Relaxed structures: HfS2 on PtS2

In the stack, the two sheets are strained by up to about 3% to share a cell.

The stack (Hf7Pt7S28), relaxed in r2SCAN+rVV10:
42
Lattice="9.466 0 0 4.733 8.1978 0 0 0 22.6574" pbc="T T F"
S 4.056 0.78 7.027
S 10.142 1.952 7.028
S 6.763 3.122 7.028
S 3.381 4.296 7.028
S 9.466 5.465 7.028
S 6.086 6.637 7.027
S 12.17 7.807 7.027
Pt -0.001 0 8.245
Pt 6.085 1.171 8.245
Pt 2.705 2.343 8.246
Pt 8.791 3.513 8.247
Pt 5.409 4.684 8.245
Pt 11.493 5.856 8.247
Pt 8.114 7.026 8.246
S 2.027 0.396 9.457
S 8.108 1.559 9.463
S 4.735 2.732 9.468
S 10.817 3.902 9.468
S 7.44 5.077 9.464
S 4.06 6.241 9.457
S 10.143 7.418 9.467
S 5.721 0.951 12.754
S 9.103 2.123 12.761
S 3.014 3.294 12.756
S 6.392 4.462 12.759
S 9.775 5.635 12.755
S 13.155 6.81 12.767
S 7.074 7.974 12.767
Hf 0.31 0.17 14.219
Hf 3.691 1.341 14.219
Hf 7.071 2.512 14.22
Hf 10.452 3.683 14.221
Hf 4.367 4.854 14.219
Hf 7.747 6.026 14.22
Hf 11.128 7.197 14.22
S 7.747 0.561 15.681
S 1.664 1.732 15.68
S 5.042 2.901 15.681
S 8.423 4.074 15.679
S 11.805 5.244 15.68
S 5.718 6.416 15.68
S 9.101 7.588 15.68
